Relaxed crystal structures

RbInTiF6 (F-43m), relaxed in r2SCAN+U:
{"group": "F-43m", "cell": {"a": 8.575}, "sites": [["Rb", "4a", 0, 0, 0], ["In", "4b", 0.5, 0.5, 0.5], ["Ti", "4c", 0.25, 0.25, 0.25], ["F", "24g", 0.0314, 0.25, 0.25]]}

K2NaTiF6 (Immm), relaxed in r2SCAN+U:
{"group": "Immm", "cell": {"a": 5.832, "b": 5.955, "c": 8.418}, "sites": [["K", "4i", 0, 0, 0.25], ["Na", "2b", 0, 0.5, 0.5], ["Ti", "2d", 0.5, 0, 0.5], ["F", "4j", 0.5, 0, 0.2629], ["F", "8n", 0.2322, 0.2623, 0]]}

KLiTiF6 (P4/nmm), relaxed in r2SCAN+U:
{"group": "P4/nmm", "origin": 2, "cell": {"a": 5.435, "c": 8.432}, "sites": [["K", "2a", 0.75, 0.25, 0], ["Ti", "2c", 0.25, 0.25, 0.2659], ["Li", "2c", 0.25, 0.25, 0.705], ["F", "2c", 0.25, 0.25, 0.0349], ["F", "2c", 0.25, 0.25, 0.4817], ["F", "8j", 0.4932, 0.4932, 0.246]]}

KLiTiF6 (Cmcm), relaxed in r2SCAN+U:
{"group": "Cmcm", "cell": {"a": 5.467, "b": 16.651, "c": 5.51}, "sites": [["K", "4c", 0, 0.7492, 0.25], ["Ti", "4c", 0, 0.3811, 0.25], ["Li", "4c", 0, 0.1365, 0.25], ["F", "4c", 0, 0.2586, 0.25], ["F", "4c", 0, 0.4869, 0.25], ["F", "16h", 0.2427, 0.3677, 0.0102]]}

KLiTiF6 (P4/nmm), no spin, relaxed in r2SCAN+U:
{"group": "P4/nmm", "origin": 2, "cell": {"a": 5.434, "c": 8.436}, "sites": [["K", "2a", 0.75, 0.25, 0], ["Li", "2c", 0.25, 0.25, 0.2952], ["Ti", "2c", 0.25, 0.25, 0.734], ["F", "2c", 0.25, 0.25, 0.5183], ["F", "2c", 0.25, 0.25, 0.9649], ["F", "8j", 0.0067, 0.0067, 0.754]]}

K3Mg2Ti2F13 (I4/mmm), relaxed in r2SCAN+U:
{"group": "I4/mmm", "cell": {"a": 4.011, "c": 31.494}, "sites": [["K", "2b", 0, 0, 0.5], ["K", "4e", 0, 0, 0.3752], ["Mg", "4e", 0, 0, 0.063], ["Ti", "4e", 0, 0, 0.194], ["F", "2a", 0, 0, 0], ["F", "8g", 0, 0.5, 0.0628], ["F", "4e", 0, 0, 0.1264], ["F", "8g", 0, 0.5, 0.1823], ["F", "4e", 0, 0, 0.2506]]}

K2TiF5 (Pmmm), relaxed in r2SCAN+U:
{"group": "Pmmm", "cell": {"a": 3.986, "b": 5.913, "c": 6.061}, "sites": [["K", "1a", 0, 0, 0], ["K", "1g", 0, 0.5, 0.5], ["Ti", "1d", 0.5, 0, 0.5], ["F", "1c", 0, 0, 0.5], ["F", "4v", 0.5, 0.2273, 0.2683]]}

Cs2K2Ti3F13 (P4/mmm), relaxed in r2SCAN+U:
{"group": "P4/mmm", "cell": {"a": 3.975, "c": 22.897}, "sites": [["Cs", "2h", 0.5, 0.5, 0.0797], ["K", "2h", 0.5, 0.5, 0.3604], ["Ti", "2g", 0, 0, 0.2209], ["Ti", "1b", 0, 0, 0.5], ["F", "1a", 0, 0, 0], ["F", "2g", 0, 0, 0.1376], ["F", "4i", 0, 0.5, 0.2209], ["F", "2g", 0, 0, 0.3041], ["F", "2g", 0, 0, 0.4167], ["F", "2e", 0, 0.5, 0.5]]}

K3Mg2Ti2F13 (Amm2), relaxed in r2SCAN+U:
{"group": "Amm2", "cell": {"a": 3.999, "b": 4.01, "c": 36.275}, "sites": [["K", "2b", 0.5, 0, 0.6089], ["K", "2b", 0.5, 0, 0.7222], ["K", "2b", 0.5, 0, 0.9418], ["Ti", "2a", 0, 0, 0.047], ["Mg", "2a", 0, 0, 0.1622], ["Mg", "2a", 0, 0, 0.2725], ["Ti", "2a", 0, 0, 0.3787], ["F", "2a", 0, 0, -0.0034], ["F", "2b", 0.5, 0, 0.0521], ["F", "2a", 0, 0, 0.5527], ["F", "2a", 0, 0, 0.1019], ["F", "2b", 0.5, 0, 0.1568], ["F", "2a", 0, 0, 0.6569], ["F", "2a", 0, 0, 0.2145], ["F", "2b", 0.5, 0, 0.2687], ["F", "2a", 0, 0, 0.7687], ["F", "2a", 0, 0, 0.3277], ["F", "2b", 0.5, 0, 0.385], ["F", "2a", 0, 0, 0.8848], ["F", "2a", 0, 0, 0.4325]]}

K3Mg2Ti2F13 (Immm), relaxed in r2SCAN+U:
{"group": "Immm", "cell": {"a": 4.023, "b": 8.001, "c": 35.71}, "sites": [["K", "2b", 0, 0.5, 0.5], ["K", "2c", 0.5, 0.5, 0], ["K", "4i", 0, 0, 0.6056], ["K", "4j", 0.5, 0, 0.2378], ["Mg", "8l", 0, 0.2431, 0.0552], ["Ti", "8l", 0, 0.2469, 0.1665], ["F", "4g", 0, 0.2517, 0], ["F", "8l", 0, 0.7568, 0.5558], ["F", "4i", 0, 0, 0.0544], ["F", "4j", 0.5, 0, 0.5562], ["F", "8l", 0, 0.2728, 0.1132], ["F", "8l", 0, 0.7527, 0.6668], ["F", "4i", 0, 0, 0.1627], ["F", "4j", 0.5, 0, 0.6719], ["F", "8l", 0, 0.221, 0.2192]]}
